Relaxed point defects in MgZnSn2As4 (I-4)

Each is one defect in a periodic cell, named by the atoms that it adds and removes. Nearby atoms may have rearranged, and its site needn't be the most stable one. Unless it was free, the lattice is the bulk crystal's, which may come from another functional.

Se in place of one As atom (As23Mg6SeSn12Zn6, charge -1), relaxed in r2SCAN+rVV10:
48
Lattice="2.9711 -8.9134 -5.9239 2.9711 8.9134 -5.9239 8.9134 -2.9711 5.9239" pbc="T T T"
Zn 6.015 -2.883 -8.952
Zn 5.821 3.091 -8.734
As 4.514 -4.264 -7.618
As 7.444 -1.587 -7.448
As 4.521 1.51 -7.404
Sn 5.941 -5.767 -6.065
Mg 3.002 -8.84 -5.967
Mg 2.991 -3.018 -5.931
Mg 8.905 -2.99 -5.89
Sn 5.99 -0.083 -5.933
Mg 2.981 2.966 -5.916
Se 3.861 -6.71 -4.887
As 7.5 -4.556 -4.363
As 13.476 -4.438 -4.44
As 4.373 -1.446 -4.391
As 10.344 -1.442 -4.381
As 7.498 1.413 -4.391
As 4.415 4.507 -4.413
Sn 5.798 -8.81 -3.207
Sn 5.94 -2.983 -2.967
Sn 11.886 -2.987 -2.951
Zn 2.939 -0.019 -2.959
Zn 8.933 -0.002 -2.959
Sn 5.935 2.943 -2.951
Zn 8.874 5.903 -2.95
Zn 8.89 -6.021 -2.887
As 10.304 -10.505 -1.567
As 7.469 -7.471 -1.54
As 4.469 -4.578 -1.499
As 10.338 -4.552 -1.508
As 1.571 -1.436 -1.471
As 7.484 -1.409 -1.53
As 4.362 1.389 -1.493
As 10.358 1.416 -1.512
As 7.47 4.5 -1.494
Sn 8.934 -8.922 0.004
Mg 6.031 -6.02 0
Sn 3.07 -2.994 0.023
Sn 8.896 -2.983 0.006
Mg 5.925 -0.045 0.037
Sn 8.938 2.971 0.017
As 7.318 -4.389 1.544
As 10.465 -1.544 1.522
As 7.352 1.546 1.519
As 10.452 -7.445 1.555
As 4.577 -1.594 1.577
Sn 8.888 -5.899 2.959
Sn 8.888 -0.012 2.953

Se in place of one As atom (As23Mg6SeSn12Zn6, atomic moments summing to 0.6 μB), relaxed in r2SCAN+rVV10:
48
Lattice="2.9711 -8.9134 -5.9239 2.9711 8.9134 -5.9239 8.9134 -2.9711 5.9239" pbc="T T T"
Zn 5.943 -2.939 -8.938
Sn 8.901 -0.113 -8.917
Zn 5.831 3.045 -8.864
As 4.441 -4.318 -7.565
As 7.341 -1.638 -7.39
As 4.513 1.542 -7.449
Sn 5.94 -5.784 -6.061
Mg 8.92 -2.992 -5.887
Sn 5.949 -0.019 -5.919
Se 4.337 -7.179 -4.508
As 7.48 -4.53 -4.385
As 13.457 -4.458 -4.428
As 4.349 -1.413 -4.403
As 10.329 -1.42 -4.396
As 7.494 1.446 -4.406
As 4.382 4.518 -4.415
Zn 8.884 -5.992 -2.958
Sn 5.915 -2.96 -2.989
Sn 11.871 -2.972 -2.971
Zn 2.92 -0.004 -2.968
Zn 8.905 0.01 -2.982
Sn 5.93 2.976 -2.972
Zn 8.919 5.903 -2.966
As 10.32 -10.471 -1.553
As 4.408 -4.554 -1.555
As 10.303 -4.526 -1.552
As 7.464 -1.396 -1.558
As 7.461 -7.407 -1.541
As 1.538 -1.416 -1.493
As 4.351 1.422 -1.538
As 10.346 1.416 -1.541
As 7.473 4.528 -1.521
Mg 11.886 -11.813 -0.021
Sn 8.914 -8.907 -0.007
Mg 5.958 -5.957 -0.024
Mg 11.868 -5.912 -0.033
Sn 3.007 -2.991 -0.009
Sn 8.879 -2.962 -0.024
Mg 5.923 0.009 -0.027
Mg 11.883 0.006 -0.017
Sn 8.933 2.985 -0.014
As 10.476 -7.451 1.497
As 7.342 -4.403 1.514
As 4.61 -1.605 1.493
As 10.459 -1.541 1.494
As 7.339 1.559 1.486
Sn 8.912 -5.927 2.94
Sn 8.87 -0.015 2.904

Se in place of one As atom (As63Mg16SeSn32Zn16, charge +1), relaxed in r2SCAN+rVV10:
128
Lattice="0 -11.8845 -11.8478 -11.8845 0 -11.8478 11.8845 0 -11.8478" pbc="T T T"
As -1.448 -10.344 -31.148
Sn -0.001 -11.873 -29.605
Mg 2.962 -8.913 -29.598
As -4.378 -10.469 -28.101
As 1.565 -10.459 -28.082
As -1.567 -7.371 -28.092
Sn -0.003 -8.911 -26.655
Sn 5.937 -8.913 -26.66
Zn -2.972 -5.941 -26.65
Zn 2.967 -5.946 -26.652
As -7.464 -10.495 -25.243
As -1.534 -10.477 -25.223
As 4.409 -10.474 -25.22
As -4.411 -7.353 -25.218
As 1.533 -7.354 -25.22
As -1.53 -4.531 -25.222
Mg -11.867 -11.862 -23.659
Mg -5.918 -11.877 -23.696
Mg -0.001 -11.883 -23.69
Sn -2.966 -8.914 -23.704
Sn 2.968 -8.917 -23.7
Sn 8.898 -8.917 -23.704
Mg -5.935 -5.936 -23.686
Mg -0.002 -5.945 -23.692
Mg 5.939 -5.946 -23.689
Sn 2.958 -2.993 -23.713
As -4.522 -10.342 -22.173
As 1.406 -10.34 -22.171
As 7.342 -10.34 -22.169
As -1.406 -7.491 -22.174
As 4.534 -7.493 -22.174
As -4.526 -4.39 -22.17
As 1.409 -4.405 -22.167
As -1.399 -1.537 -22.169
Se -10.372 -10.321 -22.138
As -7.351 -7.488 -22.148
Zn -5.923 -8.925 -20.732
Zn -0.001 -8.916 -20.73
Zn 5.937 -8.914 -20.726
Zn 11.795 -8.841 -20.664
Sn 2.975 -5.952 -20.737
Sn -2.97 -5.947 -20.745
Sn 8.908 -5.937 -20.724
Zn -0.014 -2.991 -20.737
Zn 5.949 -2.978 -20.723
Sn 3.062 -0.101 -20.651
As -7.37 -10.314 -19.281
As -1.437 -10.325 -19.297
As 4.501 -10.326 -19.3
As -10.441 -7.5 -19.292
As -4.507 -7.503 -19.302
As 1.436 -7.507 -19.301
As 7.375 -7.505 -19.296
As -7.381 -4.383 -19.298
As -1.444 -4.389 -19.295
As 4.503 -4.384 -19.3
As -4.51 -1.567 -19.296
As 1.411 -1.574 -19.291
Mg -2.975 -8.917 -17.772
Mg 2.97 -8.914 -17.773
Mg 8.911 -8.913 -17.768
Sn -5.944 -5.946 -17.779
Sn 0 -5.949 -17.78
Sn 5.942 -5.939 -17.776
Sn 11.877 -5.937 -17.765
Mg -2.974 -2.975 -17.769
Mg 2.976 -2.983 -17.759
Mg 8.913 -2.97 -17.759
Sn 5.96 -0.013 -17.757
As 1.565 -10.465 -16.257
As -1.571 -7.368 -16.252
As 4.376 -7.369 -16.25
As -4.38 -4.522 -16.252
As -1.566 -1.428 -16.25
As -4.372 -10.455 -16.236
As -7.506 -7.367 -16.248
As -10.322 -4.512 -16.241
As 1.557 -4.523 -16.245
As 7.505 -4.519 -16.246
As -7.507 -1.43 -16.249
As 4.378 -1.428 -16.243
Sn -0.013 -8.931 -14.839
Sn 5.957 -8.905 -14.832
Zn -2.974 -5.943 -14.807
Zn 2.98 -5.937 -14.806
Sn -5.942 -2.975 -14.82
Sn 0 -2.97 -14.814
Sn 5.943 -2.977 -14.811
Zn -2.97 0 -14.804
Zn 2.974 -0.003 -14.797
Zn 8.92 -0.001 -14.789
As -1.519 -10.474 -13.352
As -4.412 -7.352 -13.377
As 1.499 -7.344 -13.39
As -7.472 -4.538 -13.38
As -1.539 -4.529 -13.381
As 4.41 -4.534 -13.368
As -10.353 -1.398 -13.357
As -4.407 -1.418 -13.379
As 1.53 -1.41 -13.374
As 7.473 -1.411 -13.371
Sn 3.051 -8.834 -11.946
Sn -2.969 -2.971 -11.851
Sn 2.975 -2.965 -11.857
Sn 8.921 -2.967 -11.859
Mg -0.008 -5.92 -11.841
Mg 5.936 -0.003 -11.843
As -7.335 -1.562 -10.358
As -1.422 -7.475 -10.344
As -4.533 -4.4 -10.325
As 1.406 -4.386 -10.329
As -1.406 -1.548 -10.325
As 4.534 -1.547 -10.322
Sn 2.955 -5.922 -8.889
Zn 0 -2.968 -8.878
Zn 5.94 -2.973 -8.883
Sn -2.964 -0.002 -8.889
Sn 2.969 -0.001 -8.894
Sn 8.896 -0.013 -8.899
As -4.501 -1.562 -7.451
As 1.439 -1.562 -7.452
As -1.435 -4.379 -7.446
Mg 2.966 -2.972 -5.921
Sn -0.002 -0.006 -5.934
Sn 5.935 -0.002 -5.933
As -1.566 -1.42 -4.395
Sn -0.005 -2.962 -2.962
Zn 2.961 -0.011 -2.969
